Relaxed structures from a DFT study of these cases:
- a single W adatom on bare TiN(100)
- a 2-atom W cluster on bare TiN(100)
- a 3-atom W cluster on bare TiN(100)
- a 4-atom W cluster on bare TiN(100)
- a 5-atom W cluster on bare TiN(100)
- a 6-atom W cluster on bare TiN(100)

They can include metastable forms and reference structures, such as a clean host or a free molecule. Learned potentials proposed many of the starting structures, and made any amorphous part.

A slab (N52Ti52W6), relaxed in PBEsol with the first 52 atoms held:
110
Lattice="10.77 0 0 0 10.77 0 0 0 24.9" pbc="T T F"
N 0 0 2
Ti 2.071 0.414 2
N 4.142 0.828 2
Ti 6.214 1.243 2
N 8.285 1.657 2
Ti 10.356 2.071 2
N 1.657 2.485 2
Ti 3.728 2.9 2
N 5.799 3.314 2
Ti 7.87 3.728 2
N 9.942 4.142 2
Ti 1.243 4.556 2
N 3.314 4.971 2
Ti 5.385 5.385 2
N 7.456 5.799 2
Ti 9.527 6.214 2
N 0.828 6.628 2
Ti 2.9 7.042 2
N 4.971 7.456 2
Ti 7.042 7.87 2
N 9.113 8.285 2
Ti 0.414 8.699 2
N 2.485 9.113 2
Ti 4.556 9.527 2
N 6.628 9.942 2
Ti 8.699 10.356 2
Ti 0 0 4.112
N 2.071 0.414 4.112
Ti 4.142 0.828 4.112
N 6.214 1.243 4.112
Ti 8.285 1.657 4.112
N 10.356 2.071 4.112
Ti 1.657 2.485 4.112
N 3.728 2.9 4.112
Ti 5.799 3.314 4.112
N 7.87 3.728 4.112
Ti 9.942 4.142 4.112
N 1.243 4.556 4.112
Ti 3.314 4.971 4.112
N 5.385 5.385 4.112
Ti 7.456 5.799 4.112
N 9.527 6.214 4.112
Ti 0.828 6.628 4.112
N 2.9 7.042 4.112
Ti 4.971 7.456 4.112
N 7.042 7.87 4.112
Ti 9.113 8.285 4.112
N 0.414 8.699 4.112
Ti 2.485 9.113 4.112
N 4.556 9.527 4.112
Ti 6.628 9.942 4.112
N 8.699 10.356 4.112
Ti 2.061 0.417 6.189
N 4.131 0.812 6.218
Ti 6.203 1.228 6.202
N 8.288 1.65 6.17
Ti 10.369 2.074 6.237
N 1.657 2.485 6.223
Ti 3.715 2.897 6.237
N 5.796 3.321 6.17
Ti 7.881 3.743 6.202
N 9.953 4.159 6.218
Ti 1.252 4.553 6.188
N 7.46 5.809 6.243
Ti 9.518 6.23 6.194
N 0.831 6.637 6.212
Ti 2.91 7.031 6.192
N 4.973 7.448 6.239
Ti 7.042 7.87 6.212
N 9.111 8.293 6.239
Ti 0.403 8.71 6.192
N 2.483 9.103 6.212
Ti 4.566 9.511 6.194
N 6.623 9.931 6.243
N 3.32 4.973 6.253
Ti 5.396 5.386 6.28
Ti 8.688 10.355 6.28
N 10.764 10.768 6.253
Ti 4.074 0.707 8.246
N 6.178 1.227 8.234
Ti 8.287 1.67 8.203
Ti 1.657 2.485 8.241
Ti 5.797 3.301 8.203
N 7.906 3.744 8.234
Ti 10.01 4.264 8.246
Ti 0.831 6.661 8.194
Ti 4.959 7.487 8.24
Ti 9.125 8.255 8.24
Ti 2.483 9.08 8.194
N 2.064 0.376 8.347
N 10.377 2.094 8.28
N 3.707 2.877 8.281
N 1.25 4.595 8.346
Ti 3.243 5.039 8.291
Ti 7.508 5.88 8.283
Ti 6.576 9.861 8.284
Ti 0.071 10.702 8.291
N 9.55 6.251 8.356
N 2.893 7.045 8.357
N 7.042 7.87 8.399
N 0.421 8.695 8.355
N 4.534 9.49 8.356
N 5.398 5.362 8.462
N 8.686 10.379 8.461
W 6.196 1.587 10.191
W 10.139 2.154 10.228
W 3.944 2.816 10.229
W 7.889 3.382 10.191
W 8.525 0.375 10.363
W 5.558 4.594 10.365

A slab (N52Ti52W6, net moment 0.7 μB), relaxed in RPBE with the first 52 atoms held:
110
Lattice="10.77 0 0 0 10.77 0 0 0 24.9" pbc="T T F"
N 0 0 2
Ti 2.071 0.414 2
N 4.142 0.828 2
Ti 6.214 1.243 2
N 8.285 1.657 2
Ti 10.356 2.071 2
N 1.657 2.485 2
Ti 3.728 2.9 2
N 5.799 3.314 2
Ti 7.87 3.728 2
N 9.942 4.142 2
Ti 1.243 4.556 2
N 3.314 4.971 2
Ti 5.385 5.385 2
N 7.456 5.799 2
Ti 9.527 6.214 2
N 0.828 6.628 2
Ti 2.9 7.042 2
N 4.971 7.456 2
Ti 7.042 7.87 2
N 9.113 8.285 2
Ti 0.414 8.699 2
N 2.485 9.113 2
Ti 4.556 9.527 2
N 6.628 9.942 2
Ti 8.699 10.356 2
Ti 0 0 4.112
N 2.071 0.414 4.112
Ti 4.142 0.828 4.112
N 6.214 1.243 4.112
Ti 8.285 1.657 4.112
N 10.356 2.071 4.112
Ti 1.657 2.485 4.112
N 3.728 2.9 4.112
Ti 5.799 3.314 4.112
N 7.87 3.728 4.112
Ti 9.942 4.142 4.112
N 1.243 4.556 4.112
Ti 3.314 4.971 4.112
N 5.385 5.385 4.112
Ti 7.456 5.799 4.112
N 9.527 6.214 4.112
Ti 0.828 6.628 4.112
N 2.9 7.042 4.112
Ti 4.971 7.456 4.112
N 7.042 7.87 4.112
Ti 9.113 8.285 4.112
N 0.414 8.699 4.112
Ti 2.485 9.113 4.112
N 4.556 9.527 4.112
Ti 6.628 9.942 4.112
N 8.699 10.356 4.112
Ti 1.242 4.559 6.244
N 0.001 0 6.298
Ti 2.073 0.409 6.258
N 4.14 0.833 6.298
N 8.283 1.656 6.305
Ti 10.348 2.064 6.254
N 1.653 2.487 6.266
Ti 3.734 2.897 6.253
N 5.798 3.317 6.302
Ti 7.867 3.724 6.258
N 9.942 4.143 6.268
N 3.313 4.97 6.266
Ti 5.39 5.39 6.264
N 7.459 5.795 6.309
Ti 9.52 6.216 6.257
N 0.831 6.627 6.267
Ti 2.907 7.05 6.257
N 4.97 7.453 6.304
Ti 7.038 7.863 6.336
N 9.117 8.282 6.297
Ti 0.413 8.701 6.255
N 2.483 9.113 6.304
Ti 4.552 9.52 6.335
N 6.627 9.942 6.267
Ti 8.699 10.358 6.35
Ti 6.215 1.246 6.351
Ti 1.633 2.512 8.289
Ti 9.965 4.162 8.294
Ti 3.291 4.949 8.29
Ti 0.855 6.605 8.292
Ti 0.06 0.027 8.354
Ti 4.027 0.914 8.389
N 6.209 1.273 8.427
Ti 8.345 1.747 8.409
Ti 5.778 3.379 8.361
Ti 7.49 5.748 8.388
N 9.565 6.191 8.449
Ti 4.901 7.353 8.411
N 7.042 7.841 8.391
Ti 9.231 8.208 8.389
Ti 2.429 9.102 8.381
N 4.53 9.517 8.391
Ti 6.618 9.926 8.398
N 8.729 10.362 8.427
N 2.046 0.44 8.463
N 10.372 2.095 8.47
N 3.702 2.923 8.466
N 7.888 3.745 8.49
N 1.243 4.558 8.461
N 5.369 5.368 8.475
N 2.882 7.019 8.459
N 0.435 8.686 8.483
W 6.24 0.898 10.441
W 7.077 8.123 10.421
W 4.776 9.653 10.421
W 8.37 10.252 10.442
W 5.404 8.102 12.276
W 6.689 10.036 12.507

A slab (N52Ti52W6), relaxed in PBEsol with the first 52 atoms held:
110
Lattice="10.77 0 0 0 10.77 0 0 0 24.9" pbc="T T F"
N 0 0 2
Ti 2.071 0.414 2
N 4.142 0.828 2
Ti 6.214 1.243 2
N 8.285 1.657 2
Ti 10.356 2.071 2
N 1.657 2.485 2
Ti 3.728 2.9 2
N 5.799 3.314 2
Ti 7.87 3.728 2
N 9.942 4.142 2
Ti 1.243 4.556 2
N 3.314 4.971 2
Ti 5.385 5.385 2
N 7.456 5.799 2
Ti 9.527 6.214 2
N 0.828 6.628 2
Ti 2.9 7.042 2
N 4.971 7.456 2
Ti 7.042 7.87 2
N 9.113 8.285 2
Ti 0.414 8.699 2
N 2.485 9.113 2
Ti 4.556 9.527 2
N 6.628 9.942 2
Ti 8.699 10.356 2
Ti 0 0 4.112
N 2.071 0.414 4.112
Ti 4.142 0.828 4.112
N 6.214 1.243 4.112
Ti 8.285 1.657 4.112
N 10.356 2.071 4.112
Ti 1.657 2.485 4.112
N 3.728 2.9 4.112
Ti 5.799 3.314 4.112
N 7.87 3.728 4.112
Ti 9.942 4.142 4.112
N 1.243 4.556 4.112
Ti 3.314 4.971 4.112
N 5.385 5.385 4.112
Ti 7.456 5.799 4.112
N 9.527 6.214 4.112
Ti 0.828 6.628 4.112
N 2.9 7.042 4.112
Ti 4.971 7.456 4.112
N 7.042 7.87 4.112
Ti 9.113 8.285 4.112
N 0.414 8.699 4.112
Ti 2.485 9.113 4.112
N 4.556 9.527 4.112
Ti 6.628 9.942 4.112
N 8.699 10.356 4.112
N 0.004 0.001 6.235
Ti 2.075 0.409 6.196
N 4.138 0.835 6.235
N 8.285 1.657 6.241
Ti 10.349 2.064 6.193
N 1.654 2.487 6.21
Ti 3.734 2.898 6.191
N 5.798 3.32 6.239
Ti 7.867 3.723 6.195
N 9.943 4.143 6.212
Ti 1.241 4.559 6.184
N 3.312 4.971 6.211
Ti 5.39 5.392 6.2
N 7.459 5.793 6.245
Ti 9.519 6.216 6.195
N 0.831 6.627 6.212
Ti 2.907 7.052 6.196
N 4.969 7.452 6.243
N 9.119 8.281 6.235
Ti 0.413 8.701 6.193
N 2.481 9.112 6.241
N 6.627 9.941 6.197
Ti 6.215 1.248 6.273
Ti 7.037 7.862 6.256
Ti 4.552 9.518 6.255
Ti 8.701 10.359 6.272
Ti 0.065 0.027 8.239
Ti 1.634 2.511 8.19
Ti 5.779 3.382 8.245
Ti 9.964 4.163 8.194
Ti 3.292 4.95 8.191
Ti 0.855 6.606 8.192
N 2.046 0.442 8.346
Ti 4.025 0.917 8.273
N 6.21 1.274 8.314
Ti 8.345 1.747 8.291
N 1.243 4.558 8.342
Ti 7.489 5.747 8.269
N 9.565 6.191 8.336
N 2.882 7.019 8.346
Ti 4.901 7.351 8.299
N 7.041 7.84 8.274
Ti 9.235 8.207 8.273
Ti 2.429 9.101 8.264
N 4.529 9.516 8.273
Ti 6.614 9.921 8.268
N 8.729 10.364 8.315
N 10.371 2.094 8.355
N 3.703 2.923 8.351
N 7.888 3.745 8.369
N 5.37 5.368 8.357
N 0.436 8.687 8.364
W 6.247 0.879 10.282
W 7.084 8.137 10.257
W 4.786 9.668 10.257
W 8.349 10.249 10.284
W 5.405 8.106 12.052
W 6.675 10.014 12.313
